Relaxed surfaces of HgTe2Cd2Po (P3m1)

Miller indices refer to the conventional cell with roughly a = 4.7 Å, c = 11.4 Å. A slab's termination, or an adsorbate's site, needn't be the most stable one. Unless it was free, the lattice is the bulk crystal's, which may come from another functional.

A (10-12) slab (20 Cd, 10 Hg, 10 Po and 20 Te atoms), relaxed in r2SCAN+rVV10 with the first 30 atoms held:
60
Lattice="9.3065 0 0 4.6533 13.9658 0 0 0 30.9187" pbc="T T F"
Te 4.653 2.337 12.16
Te 9.307 2.337 12.16
Te 4.653 6.95 12.19
Te 9.307 6.95 12.19
Po 4.653 11.649 12.159
Po 9.307 11.649 12.159
Cd 2.327 2.383 13.772
Cd 6.98 2.383 13.772
Hg 2.327 6.979 13.814
Hg 6.98 6.979 13.814
Cd 6.98 11.576 13.856
Cd 11.633 11.576 13.856
Po 2.327 0.009 15.45
Po 6.98 0.009 15.45
Te 2.327 4.663 15.451
Te 6.98 4.663 15.451
Te 6.98 9.275 15.481
Te 11.633 9.275 15.481
Cd 4.653 4.709 17.063
Cd 9.307 4.709 17.063
Hg 4.653 9.304 17.106
Hg 9.307 9.304 17.106
Cd 4.653 13.901 17.147
Cd 9.307 13.901 17.147
Po 4.653 2.335 18.741
Po 9.307 2.335 18.741
Te 4.653 6.988 18.742
Te 9.307 6.988 18.742
Te 4.653 11.601 18.772
Te 9.307 11.601 18.772
Hg 2.327 2.364 8.682
Cd 6.979 6.948 8.72
Po 11.631 8.872 8.73
Po 6.977 9.661 8.745
Te 6.98 0.286 8.8
Te 6.981 4.302 8.831
Te 2.328 4.991 8.849
Cd 11.632 11.595 8.848
Te 6.98 13.701 8.821
Cd 4.667 0.065 10.471
Cd 9.292 0.064 10.471
Hg 4.676 4.656 10.508
Hg 9.288 4.656 10.508
Cd 4.647 9.24 10.509
Cd 9.306 9.241 10.509
Cd 2.334 6.985 20.379
Cd 6.972 6.986 20.38
Hg 6.975 11.604 20.417
Hg 11.638 11.604 20.418
Cd 2.328 2.322 20.479
Cd 6.978 2.321 20.479
Te 6.667 9.283 22.082
Cd 9.307 9.279 22.116
Te 11.947 9.283 22.081
Te 7.286 13.927 22.106
Te 11.328 13.927 22.107
Po 1.932 4.688 22.195
Cd 4.654 4.691 22.223
Po 7.377 4.687 22.193
Hg 4.654 13.939 22.219

A (11-20) slab (10 Cd, 5 Hg, 5 Po and 10 Te atoms), relaxed in r2SCAN+rVV10:
30
Lattice="8.0597 0 0 0 11.4055 0 0 0 23.6865" pbc="T T F"
Po 2.619 6.677 6.834
Te 8.04 2.865 7.038
Te 5.358 10.507 6.997
Cd 5.052 7.842 7.738
Hg 7.758 0.228 7.824
Cd 2.391 4.008 7.823
Cd 1.521 7.556 9.351
Hg 4.18 11.276 9.41
Cd 6.834 3.637 9.455
Po 6.847 6.561 9.523
Te 4.142 2.741 9.558
Te 1.468 10.384 9.564
Te 0.078 2.775 11.843
Cd 2.779 3.677 11.843
Po 2.739 6.599 11.843
Cd 5.47 7.597 11.843
Te 5.433 10.432 11.843
Hg 0.067 11.327 11.843
Te 4.142 2.741 14.129
Te 1.468 10.384 14.123
Cd 6.834 3.637 14.232
Po 6.847 6.561 14.163
Cd 1.521 7.556 14.336
Hg 4.18 11.276 14.276
Hg 7.758 0.228 15.862
Cd 2.391 4.008 15.863
Cd 5.052 7.842 15.948
Te 8.04 2.865 16.648
Te 5.358 10.507 16.69
Po 2.619 6.677 16.853

A (01-14) slab (10 Cd, 5 Hg, 5 Po and 10 Te atoms), relaxed in r2SCAN+rVV10 with the first 6 atoms held:
30
Lattice="4.6533 0 0 0 19.7464 0 0 0 23.8085" pbc="T T F"
Cd 0 13.204 11.845
Hg 0 -0.001 11.903
Te 2.327 4.926 11.916
Po 2.327 11.507 11.918
Te 2.327 18.121 11.873
Cd 0 6.539 11.963
Po 2.327 4.625 6.932
Te 2.327 11.47 7.066
Te 2.327 18.055 7.064
Cd 0 6.014 7.794
Hg 0 12.742 7.886
Cd 0 19.326 7.897
Cd 2.327 9.962 9.433
Hg 2.327 16.579 9.44
Cd 2.327 3.353 9.525
Po 0 8.222 9.588
Te 0 14.922 9.605
Te 0 1.719 9.653
Te 0 1.72 14.159
Te 0 8.249 14.209
Po 0 14.894 14.203
Hg 2.327 3.364 14.31
Cd 2.327 16.643 14.321
Cd 2.327 9.882 14.381
Hg 0 6.075 15.939
Cd 0 12.646 15.953
Cd 0 19.365 15.955
Te 2.327 4.786 16.731
Te 2.327 11.357 16.76
Po 2.327 18.009 16.86

A (01-13) slab (10 Cd, 5 Hg, 5 Po and 10 Te atoms), relaxed in r2SCAN+rVV10 with the first 10 atoms held:
30
Lattice="4.6533 0 0 -2.3266 16.6206 0 0 0 27.4906" pbc="T T F"
Po 0 8.46 11.839
Cd 2.327 10.151 12.004
Te 0 15.015 12.721
Hg 0 -0.001 12.978
Te 2.327 4.876 13.681
Cd 0 6.466 13.953
Po 2.327 11.392 14.604
Cd 0 13.082 14.77
Te 0 1.326 15.486
Hg 2.327 2.93 15.743
Te 0 9.055 7.19
Te 0 15.716 7.994
Hg 2.327 10.165 8.123
Po 2.327 5.382 8.726
Cd 0 0.219 9.026
Cd 0 7.024 9.217
Hg 0 13.833 10.041
Te 2.327 12.196 10.075
Cd 2.327 3.745 11.006
Te 0 2.077 11.083
Te 0 7.972 16.393
Cd 2.327 9.583 16.869
Po 0 14.423 17.348
Cd 2.327 16.133 17.66
Hg 0 5.686 17.833
Te 2.327 4.249 18.365
Cd 0 11.995 18.832
Te 2.327 10.604 19.473
Cd 2.327 1.828 19.747
Po 0 0.401 20.437
